Relaxed crystal structures

Al7Ti8SbN16 (P-1), relaxed in r2SCAN:
{"group": "P-1", "cell": {"a": 6.683, "b": 6.688, "c": 7.734, "alpha": 75.69, "beta": 65.62, "gamma": 70.61}, "sites": [["Al", "1a", 0, 0, 0], ["Al", "2i", 0.1184, 0.8823, 0.6286], ["Al", "2i", 0.2446, 0.7545, 0.2456], ["Al", "2i", 0.3728, 0.6264, 0.8829], ["Ti", "2i", 0.0554, 0.4354, 0.821], ["Ti", "2i", 0.1871, 0.3076, 0.4333], ["Ti", "2i", 0.3112, 0.1848, 0.0645], ["Ti", "2i", 0.437, 0.0567, 0.6972], ["Sb", "1h", 0.5, 0.5, 0.5], ["N", "2i", 0.0448, 0.7285, 0.8978], ["N", "2i", 0.0842, 0.1479, 0.7245], ["N", "2i", 0.1612, 0.6033, 0.5269], ["N", "2i", 0.2076, 0.0182, 0.3507], ["N", "2i", 0.293, 0.4773, 0.1516], ["N", "2i", 0.3313, 0.8953, 0.9763], ["N", "2i", 0.4158, 0.3506, 0.7801], ["N", "2i", 0.4589, 0.777, 0.6002]]}

InAl7Ti8N16 (P-1), no spin, relaxed in r2SCAN:
{"group": "P-1", "cell": {"a": 6.663, "b": 6.665, "c": 7.779, "alpha": 75.5, "beta": 65.39, "gamma": 71.42}, "sites": [["Al", "1a", 0, 0, 0], ["Al", "2i", 0.1208, 0.8804, 0.6271], ["Al", "2i", 0.2467, 0.7524, 0.247], ["Al", "2i", 0.3728, 0.6266, 0.8802], ["Ti", "2i", 0.0591, 0.4376, 0.816], ["Ti", "2i", 0.19, 0.3098, 0.4371], ["Ti", "2i", 0.3108, 0.1857, 0.067], ["Ti", "2i", 0.4352, 0.0637, 0.6922], ["In", "1h", 0.5, 0.5, 0.5], ["N", "2i", 0.041, 0.7275, 0.9008], ["N", "2i", 0.0826, 0.1486, 0.7263], ["N", "2i", 0.1448, 0.6107, 0.5272], ["N", "2i", 0.2103, 0.0203, 0.3504], ["N", "2i", 0.2908, 0.4771, 0.1529], ["N", "2i", 0.3324, 0.8996, 0.9748], ["N", "2i", 0.4112, 0.3458, 0.795], ["N", "2i", 0.4518, 0.7907, 0.6074]]}

CuAl7Ti8N16 (P-1), relaxed in r2SCAN:
{"group": "P-1", "cell": {"a": 6.596, "b": 6.598, "c": 7.758, "alpha": 65.31, "beta": 75.44, "gamma": 71.99}, "sites": [["Cu", "1a", 0, 0, 0], ["Al", "1h", 0.5, 0.5, 0.5], ["Al", "2i", 0.1268, 0.873, 0.3755], ["Al", "2i", 0.247, 0.7495, 0.7514], ["Al", "2i", 0.3756, 0.6254, 0.124], ["Ti", "2i", 0.057, 0.4328, 0.6925], ["Ti", "2i", 0.1842, 0.3007, 0.0566], ["Ti", "2i", 0.3168, 0.1864, 0.4304], ["Ti", "2i", 0.4232, 0.0629, 0.8165], ["N", "2i", 0.0233, 0.21, 0.346], ["N", "2i", 0.1095, 0.6415, 0.0293], ["N", "2i", 0.1555, 0.0944, 0.7018], ["N", "2i", 0.2279, 0.5389, 0.4018], ["N", "2i", 0.2929, 0.9519, 0.1081], ["N", "2i", 0.348, 0.4165, 0.7746], ["N", "2i", 0.401, 0.8336, 0.4745], ["N", "2i", 0.4795, 0.2891, 0.1497]]}

CuAl7Ti8N16 (P-1), relaxed in PBEsol:
{"group": "P-1", "cell": {"a": 6.574, "b": 6.576, "c": 7.726, "alpha": 65.3, "beta": 75.48, "gamma": 71.94}, "sites": [["Cu", "1a", 0, 0, 0], ["Al", "1h", 0.5, 0.5, 0.5], ["Al", "2i", 0.1267, 0.8732, 0.3753], ["Al", "2i", 0.2469, 0.7498, 0.7516], ["Al", "2i", 0.3755, 0.6257, 0.1241], ["Ti", "2i", 0.0577, 0.4323, 0.6926], ["Ti", "2i", 0.1838, 0.3012, 0.0592], ["Ti", "2i", 0.3164, 0.1876, 0.4309], ["Ti", "2i", 0.424, 0.0613, 0.8164], ["N", "2i", 0.0237, 0.2109, 0.3462], ["N", "2i", 0.1088, 0.6424, 0.0291], ["N", "2i", 0.1552, 0.0933, 0.7035], ["N", "2i", 0.2271, 0.5384, 0.4023], ["N", "2i", 0.2926, 0.9531, 0.1069], ["N", "2i", 0.3474, 0.4145, 0.7758], ["N", "2i", 0.4015, 0.8343, 0.4738], ["N", "2i", 0.4784, 0.289, 0.15]]}

MnAl7Ti8N16 (P-1), relaxed in r2SCAN:
{"group": "P-1", "cell": {"a": 6.61, "b": 6.611, "c": 7.751, "alpha": 65.24, "beta": 75.44, "gamma": 71.81}, "sites": [["Mn", "1a", 0, 0, 0], ["Al", "1h", 0.5, 0.5, 0.5], ["Al", "2i", 0.1269, 0.8732, 0.3767], ["Al", "2i", 0.2492, 0.749, 0.7498], ["Al", "2i", 0.377, 0.6241, 0.1247], ["Ti", "2i", 0.0595, 0.4336, 0.6919], ["Ti", "2i", 0.1849, 0.3059, 0.0599], ["Ti", "2i", 0.314, 0.1887, 0.4339], ["Ti", "2i", 0.4285, 0.0626, 0.8155], ["N", "2i", 0.023, 0.2098, 0.3471], ["N", "2i", 0.1094, 0.6469, 0.0274], ["N", "2i", 0.154, 0.09, 0.7066], ["N", "2i", 0.2275, 0.5397, 0.4016], ["N", "2i", 0.2889, 0.9536, 0.1063], ["N", "2i", 0.3499, 0.4159, 0.7748], ["N", "2i", 0.4006, 0.8338, 0.4742], ["N", "2i", 0.4786, 0.2892, 0.1504]]}

Al7ZrTi8N16 (P-1), relaxed in r2SCAN:
{"group": "P-1", "cell": {"a": 6.655, "b": 6.656, "c": 7.786, "alpha": 65.26, "beta": 75.43, "gamma": 71.56}, "sites": [["Al", "1a", 0, 0, 0], ["Al", "2i", 0.118, 0.881, 0.3731], ["Al", "2i", 0.2459, 0.7536, 0.7541], ["Al", "2i", 0.3715, 0.6273, 0.1187], ["Zr", "1h", 0.5, 0.5, 0.5], ["Ti", "2i", 0.0633, 0.4375, 0.6864], ["Ti", "2i", 0.1884, 0.3093, 0.0613], ["Ti", "2i", 0.3165, 0.1852, 0.438], ["Ti", "2i", 0.4385, 0.0619, 0.8136], ["N", "2i", 0.0206, 0.2108, 0.3492], ["N", "2i", 0.0998, 0.6674, 0.0253], ["N", "2i", 0.1491, 0.0835, 0.7261], ["N", "2i", 0.2104, 0.5472, 0.3923], ["N", "2i", 0.2723, 0.9577, 0.0998], ["N", "2i", 0.3448, 0.4118, 0.7948], ["N", "2i", 0.3875, 0.8537, 0.4734], ["N", "2i", 0.4774, 0.2915, 0.1527]]}

LiAl7Ti8N16 (P-1), relaxed in r2SCAN:
{"group": "P-1", "cell": {"a": 6.579, "b": 6.579, "c": 7.722, "alpha": 75.47, "beta": 65.25, "gamma": 71.84}, "sites": [["Li", "1a", 0, 0, 0], ["Al", "1h", 0.5, 0.5, 0.5], ["Al", "2i", 0.1251, 0.8748, 0.6282], ["Al", "2i", 0.2481, 0.7542, 0.2471], ["Al", "2i", 0.3712, 0.628, 0.8774], ["Ti", "2i", 0.0625, 0.4268, 0.816], ["Ti", "2i", 0.187, 0.3149, 0.4328], ["Ti", "2i", 0.3045, 0.1849, 0.0591], ["Ti", "2i", 0.4324, 0.0586, 0.6929], ["N", "2i", 0.0428, 0.7121, 0.8974], ["N", "2i", 0.0922, 0.1544, 0.709], ["N", "2i", 0.1657, 0.5996, 0.5262], ["N", "2i", 0.2102, 0.0236, 0.3472], ["N", "2i", 0.2896, 0.478, 0.1503], ["N", "2i", 0.3511, 0.8954, 0.9715], ["N", "2i", 0.4152, 0.3491, 0.7757], ["N", "2i", 0.4607, 0.7728, 0.5985]]}

ScAl7Ti8N16 (P-1), relaxed in r2SCAN:
{"group": "P-1", "cell": {"a": 6.633, "b": 6.636, "c": 7.757, "alpha": 75.46, "beta": 65.31, "gamma": 71.53}, "sites": [["Sc", "1a", 0, 0, 0], ["Al", "1h", 0.5, 0.5, 0.5], ["Al", "2i", 0.1263, 0.873, 0.622], ["Al", "2i", 0.2516, 0.7485, 0.252], ["Al", "2i", 0.3779, 0.6214, 0.8742], ["Ti", "2i", 0.0626, 0.4354, 0.8138], ["Ti", "2i", 0.189, 0.3129, 0.4367], ["Ti", "2i", 0.3125, 0.1856, 0.0612], ["Ti", "2i", 0.438, 0.061, 0.6875], ["N", "2i", 0.0452, 0.7124, 0.8947], ["N", "2i", 0.0895, 0.1545, 0.708], ["N", "2i", 0.1667, 0.6003, 0.5256], ["N", "2i", 0.209, 0.0229, 0.3476], ["N", "2i", 0.2896, 0.4787, 0.1506], ["N", "2i", 0.3511, 0.8914, 0.9727], ["N", "2i", 0.4165, 0.3509, 0.7744], ["N", "2i", 0.4589, 0.7725, 0.5992]]}

Al7RhTi8N16 (P-1), relaxed in r2SCAN:
{"group": "P-1", "cell": {"a": 6.614, "b": 6.616, "c": 7.737, "alpha": 75.46, "beta": 65.36, "gamma": 71.65}, "sites": [["Al", "1a", 0, 0, 0], ["Al", "2i", 0.1224, 0.8784, 0.6259], ["Al", "2i", 0.2466, 0.75, 0.2491], ["Al", "2i", 0.3714, 0.6267, 0.8798], ["Rh", "1h", 0.5, 0.5, 0.5], ["Ti", "2i", 0.0668, 0.438, 0.8089], ["Ti", "2i", 0.2014, 0.3096, 0.4393], ["Ti", "2i", 0.312, 0.1845, 0.0723], ["Ti", "2i", 0.4337, 0.0738, 0.6898], ["N", "2i", 0.0388, 0.7265, 0.9027], ["N", "2i", 0.0824, 0.1484, 0.7256], ["N", "2i", 0.1532, 0.6102, 0.526], ["N", "2i", 0.2094, 0.0222, 0.3501], ["N", "2i", 0.2898, 0.4772, 0.1522], ["N", "2i", 0.3334, 0.9001, 0.9744], ["N", "2i", 0.4163, 0.3501, 0.7865], ["N", "2i", 0.4516, 0.782, 0.6077]]}

Al7Ti8NbN16 (P-1), relaxed in r2SCAN:
{"group": "P-1", "cell": {"a": 6.619, "b": 6.624, "c": 7.773, "alpha": 75.33, "beta": 65.15, "gamma": 71.85}, "sites": [["Al", "1a", 0, 0, 0], ["Al", "2i", 0.1194, 0.8819, 0.6264], ["Al", "2i", 0.2457, 0.7535, 0.2465], ["Al", "2i", 0.3724, 0.6295, 0.881], ["Ti", "2i", 0.0676, 0.4396, 0.8099], ["Ti", "2i", 0.1876, 0.3185, 0.4385], ["Ti", "2i", 0.3103, 0.1892, 0.0594], ["Ti", "2i", 0.4385, 0.0682, 0.684], ["Nb", "1h", 0.5, 0.5, 0.5], ["N", "2i", 0.0422, 0.7274, 0.9005], ["N", "2i", 0.0846, 0.1498, 0.7254], ["N", "2i", 0.149, 0.6136, 0.5253], ["N", "2i", 0.2109, 0.0213, 0.3485], ["N", "2i", 0.2907, 0.4777, 0.1527], ["N", "2i", 0.333, 0.9009, 0.9743], ["N", "2i", 0.4148, 0.3469, 0.7916], ["N", "2i", 0.4523, 0.7871, 0.6083]]}
